Relaxed structures from a DFT study of these cases:
- an O vacancy with added NH near the interface of amorphous HfO2 on amorphous In2O3
- an O vacancy near the interface of amorphous HfO2 on amorphous In2O3

They can include metastable forms and reference structures, such as a clean host or a free molecule. Learned potentials proposed many of the starting structures, and made any amorphous part.

A periodic cell (HHf40In52NO157, charge +4), relaxed in r2SCAN:
251
Lattice="11 0 0 0 11 0 0 0 26.2338" pbc="T T T"
O 7.759 3.71 0
Hf 7.712 8.149 0.218
Hf 5.748 5.4 0.333
O 9.54 7.188 0.266
O 5.809 9.438 0.3
O 10.971 4.6 0.429
In 1.856 5.659 0.472
O 4.005 6.34 0.479
O 1.035 0.869 0.566
In 9.795 0.254 0.656
O 7.697 0.934 0.755
O 2.706 3.674 0.99
O 2.736 9.716 1.094
In 4.17 8.242 1.24
In 5.709 0.321 1.418
In 0.738 2.919 1.398
O 3.774 1.281 1.605
O 6.657 7.049 1.597
O 8.668 9.403 1.638
In 10.785 8.318 1.831
O 9.878 2.015 1.932
O 1.605 7.227 1.982
In 7.887 2.87 2.056
O 5.649 4.538 2.123
In 2.108 0.175 2.448
O 6.106 1.971 2.698
In 4.225 3.053 2.697
O 0.993 4.739 2.909
O 0.22 10.159 3.034
O 8.219 4.668 3.201
O 1.336 1.958 3.302
O 4.343 7.456 3.28
In 7.515 9.232 3.305
O 5.644 10.192 3.291
In 6.354 6.017 3.442
In 10.146 5.366 3.561
In 2.418 6.406 3.686
O 10.066 7.476 3.686
In 10.285 1.482 3.959
O 8.252 1.983 4.144
O 3.545 4.507 4.146
O 7.133 7.626 4.463
O 2.704 10.569 4.494
In 6.364 0.941 4.631
In 1.635 3.592 4.622
O 4.374 1.997 4.688
In 4.278 9.04 4.734
O 10.457 3.467 4.923
In 0.813 9.557 4.97
O 7.918 10.398 4.989
O 2.293 8.035 5.148
In 8.177 3.723 5.332
O 6.362 5.046 5.395
O 1.356 5.6 5.507
In 8.934 7.592 5.549
O 10.751 0.474 5.703
O 9.217 5.57 5.682
In 4.81 3.682 5.846
In 3.257 0.846 6.131
O 5.14 10.675 6.164
O 6.74 2.427 6.319
O 1.929 2.587 6.444
O 10.389 8.882 6.454
O 4.63 7.889 6.562
In 9.028 10.574 6.676
In 10.823 4.857 6.79
In 2.677 6.723 6.849
In 6.014 6.332 7.117
O 7.583 7.928 7.139
O 4.167 5.176 7.225
In 0.371 1.635 7.492
O 4.27 2.277 7.548
O 1.921 10.9 7.591
O 9.858 3.171 7.682
In 5.731 9.348 7.762
In 6.098 1.418 8.029
O 1.519 4.986 8.089
O 7.465 10.772 8.207
O 10.193 0.133 8.386
O 1.64 7.694 8.364
In 2.967 3.61 8.48
O 9.857 6.057 8.496
In 0.48 9.377 8.45
O 7.221 5.15 8.579
In 8.195 7.293 9.044
O 4.725 10.857 9.047
O 5.961 7.71 9.069
O 1.535 2.135 9.351
In 9.094 4.157 9.352
In 0.713 6.196 9.514
In 2.697 0.343 9.566
O 9.666 8.827 9.594
O 6.49 2.145 9.999
In 8.791 10.881 9.974
O 4.075 4.188 10.104
In 6.099 4.291 10.121
O 1.419 9.917 10.368
O 10.784 4.538 10.55
O 9.422 1.816 10.696
In 5.42 0.596 10.951
In 0.436 2.619 11.104
In 5.585 7.861 11.091
O 7.987 4.346 11.213
O 3.538 7.312 11.209
O 7.937 7.395 11.169
O 6.514 9.915 11.199
O 3.507 1.087 11.432
O 0.672 7.039 11.387
In 9.874 8.197 11.634
O 5.771 5.731 11.657
In 2.069 8.615 11.846
In 3.708 5.326 11.883
O 2.007 4.109 11.967
O 9.034 10.173 12.003
In 8.476 2.705 12.382
In 0.268 5.309 12.655
In 7.621 5.954 12.71
O 0.837 1.399 12.84
H 5.361 3.009 12.837
O 10.299 3.539 13.026
In 2.84 2.309 13.07
O 4.598 3.525 13.127
O 9.581 6.738 13.246
O 5.918 8.04 13.193
O 0.265 8.996 13.184
In 7.331 9.538 13.164
O 5.897 1.069 13.263
O 3.226 9.085 13.518
In 10.329 10.861 13.487
O 7.103 3.318 13.947
O 8.975 1.419 13.988
N 6.204 0.245 14.117
O 4.101 5.908 14.174
O 0.925 6.293 14.437
O 1.664 3.693 14.459
O 3.464 1.049 14.642
Hf 0.14 2.538 14.712
O 7.004 5.804 14.694
Hf 4.484 7.999 14.749
O 8.885 9.27 14.751
In 2.168 10.375 14.784
Hf 5.465 4.358 14.927
Hf 10.572 7.732 14.901
O 0.419 0.464 15.222
Hf 2.454 5.398 15.509
Hf 8.033 2.408 15.641
O 9.645 3.673 15.631
O 1.11 8.74 15.696
O 6.152 8.309 15.793
O 3.698 3.852 15.979
O 3.821 9.74 16.068
Hf 4.774 0.661 16.185
O 5.992 2.567 16.183
O 9.383 6.554 16.226
O 3.295 7.154 16.25
O 9.07 0.946 16.512
Hf 7.246 6.848 16.486
Hf 8.326 10.069 16.622
O 0.824 2.431 16.697
O 5.746 5.389 16.761
O 6.356 10.73 17.118
Hf 9.445 4.784 17.333
O 1.71 5.041 17.324
O 10.207 9.764 17.265
Hf 2.317 8.553 17.375
Hf 0.081 0.71 17.53
O 8.065 3.304 17.528
O 3.615 1.222 17.619
Hf 2.543 3.111 17.695
O 8.013 8.384 17.71
O 1.642 10.438 17.852
Hf 6.272 4.032 18.1
O 0.728 7.484 18.107
O 7.729 5.678 18.253
O 4.426 3.432 18.564
O 10.629 4.491 18.815
O 8.316 10.556 18.815
Hf 10.11 8.574 18.946
O 1.479 1.658 19.011
Hf 6.489 9.807 19.036
O 10.045 1.6 19.068
O 3.274 9.077 19.155
O 5.898 7.932 19.334
Hf 2.92 0.174 19.42
Hf 1.242 5.839 19.381
O 3.173 6.298 19.516
O 2.135 3.904 19.62
O 4.998 10.932 19.767
O 9.056 7.243 19.95
O 6.137 4.541 20.089
Hf 0.217 2.949 20.173
Hf 7.165 6.485 20.245
O 10.497 9.975 20.27
Hf 8.875 0.659 20.449
Hf 4.1 3.689 20.543
Hf 4.039 7.691 20.493
O 7.183 1.875 20.609
O 0.475 7.506 20.56
O 3.636 1.737 20.829
O 7.107 10.263 21.041
O 0.31 4.949 21.173
O 1.938 10.757 21.207
O 8.442 5.167 21.288
O 9.562 2.529 21.375
O 5.487 6.714 21.468
Hf 5.62 0.828 21.553
Hf 0.857 9.129 21.761
Hf 7.458 3.544 21.874
Hf 9.907 6.549 21.861
O 1.081 2.49 21.994
O 3.193 4.756 21.963
O 7.795 7.613 22.022
O 2.774 8.1 21.994
O 5.369 2.894 22.156
O 9.279 0.16 22.386
O 10.013 8.551 22.63
O 4.249 10.921 22.703
Hf 2.474 1.098 22.822
Hf 8.03 9.585 22.882
Hf 1.326 4.46 23.017
O 0.708 6.511 23.134
O 6.44 4.844 23.18
Hf 10.214 1.806 23.317
Hf 6.431 6.866 23.378
O 6.76 0.392 23.512
O 8.208 2.855 23.569
Hf 4.432 4.433 23.622
O 6.142 8.891 23.628
O 0.801 0.613 23.817
O 2.981 2.856 23.802
O 1.17 9.07 23.816
O 9.29 6.286 23.9
O 4.513 6.485 23.884
O 10.77 3.677 24.012
Hf 2.606 7.341 23.978
O 2.497 5.248 24.511
Hf 5.009 10.331 24.533
Hf 10.467 7.905 24.684
O 3.135 0.468 24.837
O 8.571 9.026 24.78
O 3.515 8.926 24.95
O 9.332 1.166 25.05
Hf 7.396 1.806 25.116
In 9.401 4.757 25.332
O 6.908 6.589 25.36
O 5.017 3.854 25.476
Hf 1.751 10.157 25.539
O 5.471 1.109 25.613
O 1.269 7.366 25.583
In 3.55 2.261 25.876
O 10.866 9.529 26.219

A periodic cell (HHf40In52NO157, charge +4, net moment 2 μB), relaxed in HSE06:
251
Lattice="11 0 0 0 11 0 0 0 26.2338" pbc="T T T"
O 10.86 9.527 0.003
Hf 7.713 8.143 0.237
Hf 5.672 5.454 0.34
O 9.528 7.207 0.298
O 5.777 9.449 0.319
O 10.975 4.564 0.41
In 1.823 5.648 0.478
O 3.946 6.385 0.495
O 1.023 0.872 0.578
In 9.798 0.25 0.657
O 7.706 0.908 0.76
O 2.698 3.667 0.99
O 2.708 9.72 1.098
In 4.155 8.277 1.26
In 5.712 0.335 1.423
In 0.737 2.909 1.408
O 3.777 1.29 1.62
O 6.618 7.051 1.596
O 8.643 9.393 1.672
In 10.769 8.317 1.851
O 9.881 1.991 1.951
In 7.907 2.854 2.046
O 1.546 7.184 1.999
O 5.63 4.568 2.122
In 2.097 0.177 2.448
O 6.118 1.991 2.688
In 4.237 3.065 2.693
O 0.968 4.71 2.912
O 0.238 10.128 3.046
O 8.24 4.655 3.194
O 1.323 1.95 3.31
O 4.288 7.529 3.279
In 7.501 9.262 3.338
O 5.651 10.227 3.307
In 6.446 5.991 3.425
In 10.156 5.366 3.579
In 2.414 6.423 3.688
O 10.062 7.453 3.702
In 10.283 1.512 3.981
O 3.53 4.508 4.134
O 8.252 2.002 4.154
O 7.168 7.616 4.441
O 2.696 10.584 4.511
In 6.361 0.966 4.633
In 1.637 3.595 4.612
O 4.391 2.021 4.693
In 4.252 9.063 4.746
O 10.459 3.471 4.947
In 0.812 9.572 4.979
O 7.892 10.424 5.016
O 2.276 8.044 5.165
In 8.172 3.727 5.336
O 6.368 5.051 5.393
O 1.361 5.599 5.502
In 8.944 7.577 5.558
O 10.733 0.484 5.705
O 9.222 5.558 5.697
In 4.807 3.705 5.839
In 3.259 0.87 6.13
O 5.124 10.691 6.175
O 6.742 2.436 6.329
O 1.921 2.584 6.425
O 10.375 8.9 6.444
O 4.635 7.91 6.566
In 9.024 10.581 6.679
In 10.838 4.847 6.785
In 2.673 6.734 6.841
In 6.014 6.348 7.113
O 7.584 7.908 7.134
O 4.169 5.205 7.2
In 0.378 1.643 7.49
O 4.269 2.31 7.538
O 1.919 10.921 7.595
O 9.887 3.19 7.718
In 5.716 9.366 7.765
In 6.085 1.427 8.028
O 1.526 4.996 8.084
O 7.471 10.789 8.223
O 1.615 7.697 8.339
O 10.202 0.138 8.376
In 0.486 9.39 8.448
In 2.973 3.628 8.485
O 9.846 6.086 8.505
O 7.211 5.172 8.598
O 4.714 10.872 9.036
In 8.182 7.324 9.052
O 5.976 7.752 9.078
O 1.54 2.152 9.345
In 9.1 4.212 9.346
In 0.707 6.208 9.496
In 2.687 0.36 9.563
O 9.665 8.848 9.601
O 6.453 2.135 9.996
In 8.823 10.909 9.967
O 4.092 4.231 10.079
In 6.11 4.279 10.129
O 1.447 9.905 10.351
O 10.797 4.55 10.533
O 9.442 1.798 10.742
In 5.394 0.581 10.943
In 0.447 2.646 11.095
In 5.572 7.859 11.097
O 7.996 4.336 11.205
O 3.542 7.306 11.218
O 7.935 7.413 11.188
O 6.441 9.9 11.258
O 3.502 1.112 11.403
O 0.67 7.05 11.364
In 9.876 8.201 11.626
O 5.787 5.73 11.657
In 2.07 8.608 11.834
In 3.731 5.325 11.878
O 2.034 4.13 11.959
O 9.011 10.179 12.002
In 8.519 2.735 12.406
In 0.303 5.33 12.642
In 7.636 5.936 12.707
O 0.856 1.417 12.805
H 5.403 2.935 12.865
O 10.338 3.584 13.013
O 6.223 1.056 13.145
In 2.851 2.31 13.063
O 4.648 3.467 13.136
In 7.355 9.458 13.143
O 9.584 6.742 13.226
O 5.887 8.062 13.203
O 0.237 9.003 13.164
In 10.357 10.888 13.433
O 3.184 9.066 13.515
O 9.126 1.499 13.997
O 7.179 3.395 13.98
N 6.386 0.345 14.132
O 4.093 5.886 14.16
O 1.688 3.677 14.442
O 0.917 6.29 14.434
O 3.513 1.02 14.595
Hf 0.137 2.534 14.701
O 6.977 5.86 14.674
O 8.834 9.256 14.743
Hf 4.463 7.995 14.751
In 2.176 10.371 14.781
Hf 5.484 4.368 14.918
Hf 10.563 7.729 14.885
O 0.44 0.45 15.184
Hf 2.452 5.375 15.495
Hf 8.042 2.399 15.626
O 9.669 3.668 15.651
O 1.092 8.736 15.689
O 6.105 8.292 15.82
O 3.711 3.852 15.983
O 3.793 9.732 16.066
Hf 4.763 0.666 16.18
O 5.992 2.551 16.157
O 9.374 6.556 16.221
O 3.27 7.144 16.232
O 9.086 0.939 16.502
Hf 7.234 6.854 16.482
Hf 8.321 10.08 16.625
O 0.85 2.401 16.675
O 5.757 5.375 16.748
O 6.343 10.725 17.102
Hf 9.439 4.785 17.329
O 1.713 5.023 17.315
O 10.193 9.757 17.278
Hf 2.303 8.548 17.364
Hf 0.082 0.703 17.522
O 8.052 3.308 17.501
O 3.609 1.201 17.601
Hf 2.547 3.107 17.686
O 7.991 8.394 17.711
O 1.626 10.423 17.87
Hf 6.267 4.026 18.094
O 0.72 7.471 18.111
O 7.717 5.673 18.249
O 4.431 3.402 18.568
O 10.63 4.476 18.803
O 8.289 10.577 18.805
O 1.489 1.656 19
Hf 10.106 8.555 18.951
Hf 6.48 9.799 19.026
O 10.059 1.578 19.069
O 3.272 9.067 19.145
Hf 2.911 0.161 19.425
Hf 1.237 5.827 19.376
O 5.891 7.928 19.355
O 3.159 6.301 19.52
O 2.139 3.898 19.614
O 4.992 10.918 19.772
O 9.038 7.238 19.958
O 6.13 4.534 20.083
Hf 0.222 2.937 20.167
Hf 7.154 6.477 20.257
O 10.476 9.954 20.277
Hf 8.876 0.643 20.448
Hf 4.098 3.67 20.542
Hf 4.027 7.689 20.496
O 7.185 1.863 20.629
O 0.453 7.497 20.56
O 3.635 1.719 20.834
O 7.106 10.251 21.038
O 0.306 4.934 21.163
O 1.931 10.739 21.209
O 8.431 5.156 21.296
O 9.576 2.497 21.37
O 5.473 6.711 21.476
Hf 5.624 0.81 21.555
Hf 0.843 9.114 21.771
Hf 7.443 3.536 21.884
Hf 9.898 6.538 21.869
O 1.088 2.48 21.99
O 3.193 4.736 21.963
O 7.787 7.589 22.044
O 2.756 8.095 21.997
O 5.365 2.885 22.15
O 9.272 0.138 22.387
O 10.001 8.528 22.643
O 4.248 10.925 22.714
Hf 2.482 1.096 22.818
Hf 8.016 9.572 22.887
Hf 1.325 4.45 23.005
O 0.713 6.498 23.113
O 6.426 4.837 23.183
Hf 10.216 1.78 23.308
Hf 6.405 6.861 23.389
O 6.753 0.37 23.516
O 8.209 2.829 23.563
Hf 4.418 4.423 23.628
O 6.127 8.885 23.632
O 0.812 0.596 23.809
O 2.986 2.846 23.809
O 1.144 9.051 23.83
O 9.314 6.257 23.929
O 4.496 6.474 23.905
O 10.772 3.648 23.993
Hf 2.583 7.333 23.986
O 2.485 5.237 24.501
Hf 4.998 10.328 24.544
Hf 10.451 7.893 24.702
O 8.553 9.004 24.787
O 3.137 0.477 24.854
O 3.486 8.938 24.942
O 9.341 1.14 25.046
Hf 7.412 1.782 25.122
In 9.416 4.695 25.308
O 6.88 6.593 25.372
O 5.003 3.875 25.493
Hf 1.738 10.169 25.533
O 5.478 1.112 25.62
O 1.244 7.332 25.58
In 3.561 2.264 25.885
O 7.816 3.643 26.227

A periodic cell (HHf40In52NO157, charge +3, net moment 1 μB), relaxed in HSE06:
251
Lattice="11 0 0 0 11 0 0 0 26.2338" pbc="T T T"
O 10.861 9.519 0.003
Hf 7.708 8.143 0.23
Hf 5.644 5.466 0.332
O 9.52 7.205 0.298
O 5.777 9.457 0.308
O 10.97 4.552 0.4
In 1.812 5.645 0.48
O 3.925 6.402 0.491
O 1.021 0.861 0.579
In 9.799 0.242 0.659
O 7.702 0.899 0.758
O 2.688 3.663 0.99
O 2.715 9.704 1.105
In 4.185 8.278 1.289
In 5.7 0.34 1.418
In 0.727 2.903 1.419
O 3.761 1.285 1.616
O 6.573 7.076 1.591
O 8.635 9.386 1.671
In 10.754 8.304 1.857
O 9.873 1.977 1.956
In 7.9 2.847 2.043
O 1.523 7.164 2.009
O 5.599 4.581 2.114
In 2.085 0.162 2.455
O 6.099 1.998 2.68
In 4.215 3.065 2.692
O 0.944 4.684 2.911
O 0.227 10.109 3.047
O 8.215 4.657 3.182
O 1.306 1.933 3.316
O 4.273 7.522 3.302
In 7.488 9.271 3.338
O 5.629 10.223 3.291
In 6.415 5.997 3.424
In 10.138 5.348 3.59
In 2.39 6.414 3.701
O 10.047 7.435 3.702
In 10.26 1.501 3.996
O 8.227 2.002 4.142
O 3.5 4.505 4.134
O 7.159 7.617 4.428
O 2.665 10.571 4.518
In 6.328 0.963 4.631
In 1.612 3.579 4.622
O 4.354 2.018 4.685
In 4.227 9.058 4.774
O 10.43 3.459 4.939
In 0.782 9.559 4.994
O 7.873 10.437 5.005
O 2.253 8.03 5.177
In 8.132 3.725 5.325
O 6.337 5.054 5.386
O 1.324 5.584 5.502
In 8.925 7.556 5.559
O 10.706 0.464 5.717
O 9.201 5.536 5.693
In 4.777 3.703 5.841
In 3.218 0.866 6.138
O 5.079 10.681 6.167
O 6.697 2.436 6.306
O 1.865 2.558 6.43
O 10.343 8.882 6.442
O 4.607 7.913 6.592
In 8.993 10.558 6.692
In 10.81 4.814 6.799
In 2.636 6.72 6.859
In 5.985 6.344 7.132
O 7.57 7.868 7.131
O 4.145 5.205 7.195
In 0.348 1.599 7.535
O 4.227 2.312 7.528
O 1.894 10.912 7.625
O 9.864 3.154 7.723
In 5.679 9.374 7.798
In 6.049 1.426 8.016
O 1.518 4.985 8.081
O 7.418 10.769 8.166
O 1.567 7.685 8.346
O 10.138 0.104 8.414
In 2.946 3.611 8.522
O 9.835 6.028 8.491
In 0.451 9.389 8.501
O 7.194 5.164 8.606
In 8.182 7.274 9.041
O 5.971 7.752 9.089
O 4.716 10.886 9.064
O 1.522 2.131 9.374
In 9.072 4.156 9.363
In 0.677 6.179 9.504
In 2.702 0.348 9.601
O 9.637 8.802 9.619
O 6.44 2.181 9.925
In 8.685 10.821 10.017
O 4.079 4.284 10.073
In 6.095 4.288 10.155
O 1.448 9.897 10.373
O 10.788 4.507 10.521
O 9.384 1.735 10.75
In 5.459 0.644 11
In 0.375 2.592 11.114
In 5.664 7.87 11.12
O 6.662 10.002 11.099
O 7.979 4.277 11.222
O 7.942 7.317 11.164
O 3.595 7.351 11.22
O 3.534 1.119 11.41
O 0.665 7.022 11.368
O 5.795 5.737 11.7
In 9.841 8.162 11.658
In 2.068 8.582 11.843
In 3.732 5.371 11.879
O 2.057 4.15 11.956
O 9.067 10.131 12.051
In 8.434 2.645 12.421
In 0.311 5.29 12.656
In 7.683 5.86 12.723
O 0.885 1.399 12.808
O 6.424 1.337 12.912
In 2.868 2.35 13.049
H 5.41 2.721 13.033
O 10.313 3.543 12.978
O 4.72 3.407 13.178
O 9.597 6.691 13.237
O 5.869 8.275 13.172
O 0.253 8.958 13.176
In 7.306 9.726 13.204
In 10.405 10.863 13.442
O 3.166 9.059 13.53
N 6.635 0.622 14.042
O 9.184 1.492 14.012
O 7.28 3.562 14.077
O 4.085 5.902 14.131
O 1.668 3.695 14.431
O 0.925 6.293 14.429
O 3.557 1.027 14.559
O 6.895 6.005 14.635
Hf 0.123 2.529 14.696
Hf 4.497 8.024 14.739
O 8.888 9.242 14.789
In 2.211 10.39 14.787
Hf 5.499 4.419 14.896
Hf 10.57 7.736 14.882
O 0.471 0.448 15.194
Hf 2.455 5.394 15.483
Hf 8.001 2.355 15.606
O 9.675 3.642 15.657
O 1.097 8.741 15.701
O 6.11 8.339 15.852
O 3.708 3.876 15.973
Hf 4.818 0.724 16.13
O 3.824 9.748 16.052
O 5.972 2.615 16.188
O 9.369 6.541 16.218
O 3.294 7.155 16.221
O 9.134 0.947 16.513
Hf 7.243 6.885 16.472
Hf 8.37 10.093 16.624
O 0.874 2.409 16.668
O 5.77 5.406 16.738
O 6.387 10.766 17.062
Hf 9.436 4.763 17.311
O 1.727 5.042 17.316
Hf 2.327 8.558 17.343
O 10.225 9.77 17.32
Hf 0.108 0.713 17.515
O 8.047 3.291 17.491
O 3.641 1.217 17.56
Hf 2.566 3.12 17.66
O 8.009 8.413 17.729
O 1.663 10.437 17.854
Hf 6.27 4.034 18.062
O 0.747 7.481 18.118
O 7.72 5.673 18.243
O 4.436 3.416 18.564
O 10.638 4.474 18.793
O 8.287 10.607 18.808
O 1.513 1.66 18.992
Hf 10.13 8.546 18.961
Hf 6.494 9.808 18.994
O 10.084 1.574 19.077
O 3.293 9.068 19.141
Hf 2.934 0.17 19.396
Hf 1.251 5.825 19.36
O 5.907 7.937 19.362
O 3.176 6.293 19.536
O 2.148 3.901 19.606
O 5.013 10.938 19.743
O 9.056 7.221 19.959
O 6.143 4.527 20.076
Hf 0.238 2.941 20.155
Hf 7.164 6.47 20.24
O 10.478 9.95 20.292
Hf 8.889 0.647 20.447
Hf 4.108 3.679 20.532
Hf 4.041 7.693 20.495
O 7.197 1.861 20.638
O 0.467 7.502 20.563
O 3.651 1.723 20.824
O 7.103 10.246 21.032
O 0.313 4.937 21.158
O 1.95 10.736 21.192
O 8.434 5.158 21.304
O 9.589 2.499 21.37
Hf 5.629 0.81 21.536
O 5.483 6.698 21.473
Hf 0.855 9.119 21.772
Hf 7.447 3.536 21.881
Hf 9.907 6.539 21.864
O 1.102 2.482 21.982
O 3.198 4.731 21.964
O 7.793 7.592 22.039
O 2.77 8.094 22.001
O 5.371 2.886 22.148
O 9.27 0.138 22.389
O 10.008 8.527 22.646
O 4.258 10.927 22.707
Hf 2.488 1.092 22.804
Hf 8.014 9.57 22.877
Hf 1.33 4.449 22.997
O 0.717 6.495 23.114
O 6.433 4.829 23.194
Hf 10.223 1.776 23.302
Hf 6.416 6.853 23.38
O 6.76 0.36 23.521
O 8.213 2.823 23.562
Hf 4.423 4.415 23.623
O 6.127 8.876 23.629
O 0.816 0.587 23.787
O 2.993 2.837 23.808
O 1.149 9.045 23.833
O 9.314 6.254 23.928
O 4.506 6.465 23.908
O 10.777 3.644 23.986
Hf 2.589 7.326 23.988
O 2.487 5.231 24.499
Hf 5.001 10.326 24.538
Hf 10.45 7.891 24.7
O 3.134 0.468 24.85
O 8.549 9.001 24.785
O 3.49 8.935 24.936
O 9.35 1.136 25.047
Hf 7.418 1.771 25.117
In 9.412 4.682 25.297
O 6.88 6.587 25.374
O 4.99 3.878 25.498
Hf 1.747 10.153 25.54
O 5.474 1.116 25.614
O 1.243 7.329 25.58
In 3.551 2.26 25.882
O 7.821 3.626 26.222

A periodic cell (HHf40In52NO157, charge +2), relaxed in HSE06:
251
Lattice="11 0 0 0 11 0 0 0 26.2338" pbc="T T T"
O 10.869 9.51 0.006
Hf 7.704 8.154 0.228
Hf 5.553 5.514 0.312
O 9.508 7.214 0.317
O 5.789 9.491 0.271
O 10.953 4.543 0.383
In 1.774 5.656 0.527
O 3.853 6.458 0.514
O 1.029 0.852 0.57
In 9.805 0.233 0.662
O 7.697 0.882 0.756
O 2.67 3.668 0.992
O 2.745 9.691 1.121
In 5.684 0.365 1.393
In 0.71 2.901 1.418
In 4.262 8.304 1.356
O 3.742 1.292 1.598
O 6.45 7.177 1.591
O 8.628 9.387 1.674
O 9.861 1.971 1.945
In 10.722 8.313 1.88
In 7.888 2.863 2.031
O 1.473 7.168 2.047
O 5.547 4.635 2.093
In 2.075 0.16 2.456
O 6.066 2.035 2.645
In 4.178 3.093 2.673
O 0.902 4.682 2.892
O 0.212 10.113 3.047
O 8.165 4.695 3.158
O 5.591 10.23 3.248
O 1.282 1.933 3.309
In 7.463 9.304 3.335
In 6.332 6.05 3.425
O 4.257 7.522 3.364
In 10.102 5.356 3.59
In 2.35 6.439 3.737
O 10.013 7.439 3.712
In 10.224 1.516 3.997
O 8.191 2.034 4.104
O 3.451 4.535 4.122
O 7.139 7.647 4.416
O 2.635 10.58 4.518
In 6.277 0.995 4.599
In 1.567 3.59 4.615
O 4.3 2.055 4.653
In 4.194 9.08 4.821
O 10.385 3.474 4.914
In 0.747 9.585 5.015
O 7.838 10.491 4.976
O 2.216 8.048 5.211
In 8.07 3.763 5.286
O 6.282 5.105 5.377
O 1.269 5.592 5.504
In 8.889 7.554 5.564
O 10.656 0.466 5.707
O 9.163 5.537 5.692
In 4.717 3.75 5.825
In 3.169 0.898 6.131
O 5.041 10.725 6.149
O 6.632 2.48 6.235
O 1.788 2.551 6.406
O 10.3 8.887 6.44
O 4.574 7.966 6.635
In 8.942 10.555 6.688
In 10.761 4.806 6.815
In 2.578 6.731 6.892
O 7.554 7.878 7.139
O 4.104 5.251 7.189
In 5.942 6.382 7.165
In 0.298 1.589 7.548
O 4.163 2.37 7.49
O 1.847 10.918 7.613
O 9.815 3.143 7.718
In 5.998 1.457 7.934
In 5.642 9.409 7.852
O 1.484 4.989 8.084
O 7.359 10.796 8.11
O 10.079 0.091 8.416
O 1.492 7.681 8.367
O 9.795 5.997 8.502
In 0.393 9.394 8.535
In 2.905 3.62 8.575
O 7.17 5.2 8.61
O 4.67 10.961 9.015
In 8.159 7.263 9.055
O 5.956 7.767 9.118
O 1.464 2.138 9.379
In 9.015 4.098 9.389
In 0.618 6.152 9.53
In 2.666 0.36 9.597
O 9.586 8.816 9.675
O 6.409 2.304 9.766
In 8.588 10.792 10.044
O 4.05 4.381 10.07
In 6.064 4.367 10.171
O 1.42 9.911 10.366
O 10.753 4.456 10.521
O 9.298 1.724 10.704
In 5.47 0.799 10.929
O 6.629 10.058 10.944
In 0.252 2.518 11.129
O 7.925 7.283 11.176
O 3.641 7.449 11.23
In 5.736 7.98 11.188
O 3.51 1.201 11.344
O 7.929 4.243 11.255
O 0.61 7.015 11.375
In 9.754 8.191 11.736
O 5.787 5.804 11.751
In 2.022 8.573 11.826
In 3.717 5.474 11.88
O 2.068 4.232 11.953
O 8.933 10.149 12.164
In 8.287 2.531 12.432
O 6.566 1.26 12.656
In 0.281 5.249 12.671
In 7.709 5.817 12.739
O 0.846 1.382 12.813
In 2.824 2.415 12.978
H 5.41 2.634 13.029
O 10.241 3.498 12.969
O 4.754 3.35 13.194
O 5.878 8.589 13.235
O 0.248 8.955 13.156
In 7.068 10.277 13.239
O 9.595 6.658 13.27
O 3.119 9.026 13.524
In 10.322 10.793 13.561
O 9.12 1.45 14.062
O 4.092 5.915 14.124
O 7.27 3.546 14.162
O 1.62 3.704 14.408
O 0.959 6.288 14.405
O 3.496 1.054 14.471
O 6.883 6.064 14.63
Hf 0.084 2.517 14.696
Hf 4.515 8.056 14.732
In 2.18 10.378 14.727
Hf 5.514 4.427 14.887
Hf 10.577 7.713 14.909
O 9.114 9.237 14.901
O 0.494 0.451 15.214
N 6.853 0.257 15.403
Hf 2.46 5.398 15.464
Hf 7.957 2.275 15.672
O 9.685 3.647 15.68
O 1.091 8.741 15.726
O 3.689 3.851 15.944
Hf 4.739 0.843 16.001
O 6.004 8.285 16.009
O 3.81 9.795 16.005
O 5.933 2.689 16.245
O 3.293 7.164 16.203
O 9.393 6.547 16.274
Hf 7.242 6.904 16.494
O 9.305 1.031 16.59
Hf 8.475 10.186 16.6
O 0.924 2.431 16.661
O 5.775 5.417 16.73
O 6.401 10.816 16.802
Hf 9.44 4.739 17.316
O 1.77 5.064 17.331
Hf 2.369 8.577 17.318
O 10.278 9.822 17.443
Hf 0.18 0.741 17.535
O 8.048 3.271 17.538
O 3.66 1.242 17.566
Hf 2.583 3.132 17.658
O 8.008 8.503 17.757
O 1.73 10.442 17.865
Hf 6.268 4.043 18.047
O 0.814 7.482 18.137
O 7.708 5.68 18.252
O 4.439 3.449 18.576
O 8.168 10.811 18.736
O 10.666 4.469 18.793
O 1.556 1.668 19.008
Hf 10.188 8.5 18.965
Hf 6.556 9.747 19.033
O 10.143 1.566 19.117
O 3.352 9.046 19.148
Hf 2.987 0.168 19.364
Hf 1.288 5.814 19.355
O 5.943 7.889 19.407
O 2.164 3.9 19.627
O 3.218 6.253 19.587
O 5.08 10.953 19.665
O 9.08 7.181 19.955
O 6.167 4.498 20.102
Hf 0.267 2.944 20.166
Hf 7.184 6.427 20.26
O 10.421 9.918 20.311
Hf 8.918 0.644 20.425
Hf 4.125 3.684 20.538
Hf 4.063 7.674 20.523
O 0.492 7.505 20.578
O 7.217 1.831 20.681
O 3.693 1.705 20.813
O 7.12 10.166 21
O 0.331 4.937 21.17
O 1.959 10.72 21.171
O 8.46 5.132 21.333
O 9.604 2.491 21.38
Hf 5.632 0.8 21.511
O 5.497 6.667 21.517
Hf 0.868 9.12 21.79
Hf 7.463 3.511 21.893
Hf 9.926 6.527 21.869
O 1.13 2.475 21.984
O 3.215 4.719 21.987
O 7.818 7.566 22.045
O 2.783 8.07 22.028
O 5.381 2.864 22.163
O 9.26 0.128 22.387
O 10.021 8.516 22.665
O 4.268 10.898 22.681
Hf 2.499 1.069 22.792
Hf 8.028 9.549 22.873
Hf 1.342 4.438 23.009
O 0.712 6.476 23.143
O 6.454 4.797 23.222
Hf 10.232 1.749 23.297
Hf 6.455 6.822 23.402
O 6.765 0.33 23.496
O 8.235 2.807 23.574
Hf 4.439 4.389 23.634
O 6.139 8.845 23.628
O 0.822 0.548 23.747
O 3.001 2.814 23.814
O 1.162 9.018 23.846
O 9.301 6.243 23.938
O 10.792 3.615 23.986
O 4.546 6.43 23.985
Hf 2.606 7.303 24.015
O 2.494 5.215 24.507
Hf 5.011 10.309 24.523
Hf 10.455 7.874 24.713
O 3.134 0.442 24.837
O 8.548 8.99 24.787
O 3.504 8.923 24.927
O 9.361 1.095 25.039
Hf 7.43 1.741 25.114
In 9.402 4.642 25.27
O 6.898 6.564 25.411
O 4.965 3.882 25.526
O 5.471 1.124 25.581
O 1.246 7.325 25.596
Hf 1.77 10.117 25.557
In 3.527 2.247 25.877
O 7.844 3.571 26.205
